Relaxed crystal structures

WMoO5 (I-42d), relaxed in r2SCAN+rVV10:
{"group": "I-42d", "cell": {"a": 9.858, "c": 7.351}, "sites": [["W", "8d", 0.2346, 0.25, 0.125], ["Mo", "8c", 0, 0, 0.3213], ["O", "8d", 0.7969, 0.25, 0.125], ["O", "16e", 0.1016, 0.1129, 0.1752], ["O", "16e", 0.1187, 0.6227, 0.821]]}

WMoO5 (P-1), relaxed in r2SCAN+rVV10:
{"group": "P-1", "cell": {"a": 6.847, "b": 4.847, "c": 5.359, "alpha": 88.4, "beta": 75.47, "gamma": 68.44}, "sites": [["Mo", "2i", 0.169, 0.9074, 0.8229], ["W", "2i", 0.2515, 0.3725, 0.3052], ["O", "2i", 0.1085, 0.1467, 0.1559], ["O", "2i", 0.0887, 0.2717, 0.6319], ["O", "2i", 0.2768, 0.555, -0.0014], ["O", "2i", 0.2783, 0.6534, 0.4948], ["O", "2i", 0.4819, 0.9024, 0.7556]]}

WMoO5 (P-1), relaxed in r2SCAN+rVV10:
{"group": "P-1", "cell": {"a": 31.1, "b": 4.949, "c": 5.355, "alpha": 89.62, "beta": 85.86, "gamma": 85.35}, "sites": [["Mo", "2i", 0.0332, 0.992, 0.8603], ["Mo", "2i", 0.1241, 0.927, 0.5717], ["Mo", "2i", 0.191, 0.8967, 0.2891], ["Mo", "2i", 0.0456, 0.4849, 0.3548], ["Mo", "2i", 0.112, 0.4345, 0.0735], ["W", "2i", 0.2063, 0.4006, 0.7815], ["W", "2i", 0.3079, 0.8399, 0.2827], ["W", "2i", 0.3264, 0.3292, 0.771], ["W", "2i", 0.4295, 0.7955, 0.2694], ["W", "2i", 0.4484, 0.2874, 0.7561], ["O", "2i", 0.0204, 0.1936, 0.1779], ["O", "2i", 0.0936, 0.1348, 0.8763], ["O", "2i", 0.0632, 0.7848, 0.5534], ["O", "2i", 0.1787, 0.1105, 0.6101], ["O", "2i", 0.1364, 0.7271, 0.2539], ["O", "2i", 0.2112, 0.6854, -0.0141], ["O", "2i", 0.2542, -0.006, 0.2918], ["O", "2i", 0.015, 0.3086, 0.6604], ["O", "2i", 0.0992, 0.2449, 0.3941], ["O", "2i", 0.0583, 0.673, 0.0365], ["O", "2i", 0.1731, 0.2247, 0.0789], ["O", "2i", 0.1396, 0.6071, 0.7657], ["O", "2i", 0.2121, 0.5858, 0.4856], ["O", "2i", 0.2589, 0.2427, 0.7888], ["O", "2i", 0.3303, 0.0498, -0.0032], ["O", "2i", 0.3304, 0.1233, 0.4866], ["O", "2i", 0.3038, 0.637, 0.5727], ["O", "2i", 0.3042, 0.5632, 0.0654], ["O", "2i", 0.376, 0.7037, 0.2735], ["O", "2i", 0.3798, 0.4208, 0.7658], ["O", "2i", 0.4262, -0.004, 0.5553], ["O", "2i", 0.4263, 0.0758, 0.0464], ["O", "2i", 0.4515, 0.5647, 0.9712], ["O", "2i", 0.4517, 0.4819, 0.4622], ["O", "2i", 0.4982, 0.8581, 0.2513]]}

WMoO5 (P21/c), relaxed in r2SCAN+rVV10:
{"group": "P2_1/n", "cell": {"a": 12.779, "b": 4.773, "c": 5.405, "beta": 102.16}, "sites": [["Mo", "4e", 0.3522, 0.2668, 0.2149], ["W", "4e", 0.1343, 0.2594, 0.776], ["O", "4e", 0.2955, 0.4484, 0.8591], ["O", "4e", 0.2034, 0.088, 0.1246], ["O", "4e", 0.389, 0.0603, 0.5223], ["O", "4e", 0.1089, 0.4544, 0.4836], ["O", "4e", 0.5036, 0.3917, 0.2537]]}

WMoO5 (P21/c), relaxed in r2SCAN+rVV10:
{"group": "P2_1/n", "cell": {"a": 12.332, "b": 5.366, "c": 4.847, "beta": 89.36}, "sites": [["Mo", "4e", 0.0851, 0.8728, 0.9929], ["W", "4e", 0.1246, 0.3769, 0.4984], ["O", "4e", 0.0531, 0.1901, 0.2013], ["O", "4e", 0.0462, 0.659, 0.3156], ["O", "4e", 0.1359, 0.0837, 0.6941], ["O", "4e", 0.1387, 0.5805, 0.7938], ["O", "4e", 0.2412, 0.8978, 0.1391]]}

WMoO5 (P21), relaxed in r2SCAN+rVV10:
{"group": "P2_1", "cell": {"a": 12.505, "b": 4.897, "c": 5.361, "beta": 100.28}, "sites": [["Mo", "2a", 0.9847, 0.0055, 0.7393], ["Mo", "2a", 0.8162, 0, 0.9268], ["W", "2a", 0.2231, -0.01, 0.5877], ["W", "2a", 0.523, -0.004, 0.7582], ["O", "2a", 0.954, 0.1972, 0.0441], ["O", "2a", 0.8474, 0.7973, 0.6208], ["O", "2a", 0.1396, 0.1801, 0.8394], ["O", "2a", 0.0554, 0.8206, 0.474], ["O", "2a", 0.237, 0.8039, 0.2995], ["O", "2a", 0.3552, 0.1251, 0.6725], ["O", "2a", 0.7644, 0.1994, 0.2009], ["O", "2a", 0.6578, 0.8665, 0.8296], ["O", "2a", 0.5355, 0.2044, 0.478], ["O", "2a", 0.4651, 0.7778, 0.0132]]}

WMoO5 (Pc), relaxed in r2SCAN+rVV10:
{"group": "Pc", "cell": {"a": 24.365, "b": 4.977, "c": 5.431, "beta": 88.9}, "sites": [["Mo", "2a", 0.9923, 0.2429, 0.001], ["Mo", "2a", 0.9028, 0.2587, 0.2183], ["Mo", "2a", 0.7968, 0.2399, 0.5441], ["Mo", "2a", 0.704, 0.2712, 0.7709], ["W", "2a", 0.1014, 0.2513, 0.6639], ["W", "2a", 0.2541, 0.2394, 0.711], ["W", "2a", 0.4059, 0.2539, 0.7637], ["W", "2a", 0.5571, 0.2333, 0.7122], ["O", "2a", 0.9713, 0.4552, 0.2968], ["O", "2a", 0.9251, 0.0456, 0.9229], ["O", "2a", 0.7765, 0.4522, 0.8379], ["O", "2a", 0.7285, 0.0463, 0.4721], ["O", "2a", 0.8729, 0.4321, 0.5341], ["O", "2a", 0.8278, 0.066, 0.2265], ["O", "2a", 0.0706, 0.4434, -0.0194], ["O", "2a", 0.0234, 0.0728, 0.6841], ["O", "2a", 0.1138, 0.0481, 0.3878], ["O", "2a", 0.1691, 0.3648, 0.7007], ["O", "2a", 0.6839, 0.4483, 0.0781], ["O", "2a", 0.6268, 0.128, 0.7469], ["O", "2a", 0.2611, 0.4737, 0.4347], ["O", "2a", 0.2304, 0.0268, -0.0164], ["O", "2a", 0.3241, 0.1439, 0.7136], ["O", "2a", 0.3832, 0.4598, 0.0179], ["O", "2a", 0.4152, 0.0487, 0.4383], ["O", "2a", 0.4756, 0.3599, 0.7398], ["O", "2a", 0.5676, 0.4679, 0.4643], ["O", "2a", 0.5337, 0.0452, 0.027]]}

WMoO5 (P-1), relaxed in r2SCAN+rVV10:
{"group": "P-1", "cell": {"a": 4.924, "b": 5.36, "c": 18.678, "alpha": 92.18, "beta": 97.66, "gamma": 90.61}, "sites": [["W", "2i", 0.1043, 0.1509, 0.2138], ["W", "2i", 0.2146, 0.2153, 0.4142], ["W", "2i", 0.3015, 0.2847, 0.6168], ["Mo", "2i", 0.0359, 0.3796, 0.0555], ["Mo", "2i", 0.3977, 0.3524, 0.812], ["Mo", "2i", 0.4519, 0.1138, 0.9238], ["O", "2i", 0.1026, -0.0063, 0.6241], ["O", "2i", 0.025, 0.5013, 0.6235], ["O", "2i", 0.0798, 0.1424, 0.7766], ["O", "2i", 0.1374, 0.2467, 0.5033], ["O", "2i", 0.1257, 0.91, 0.8978], ["O", "2i", 0.1804, 0.6429, 0.7782], ["O", "2i", 0.22, 0.6928, 0.0344], ["O", "2i", 0.2476, 0.424, 0.9033], ["O", "2i", 0.2675, 0.4251, 0.158], ["O", "2i", 0.2811, 0.1915, 0.3018], ["O", "2i", 0.3323, 0.1723, 0.0255], ["O", "2i", 0.3839, 0.9601, 0.1674], ["O", "2i", 0.4968, 0.4457, 0.4212], ["O", "2i", 0.4214, 0.9351, 0.4213], ["O", "2i", 0.4764, 0.3098, 0.7064]]}
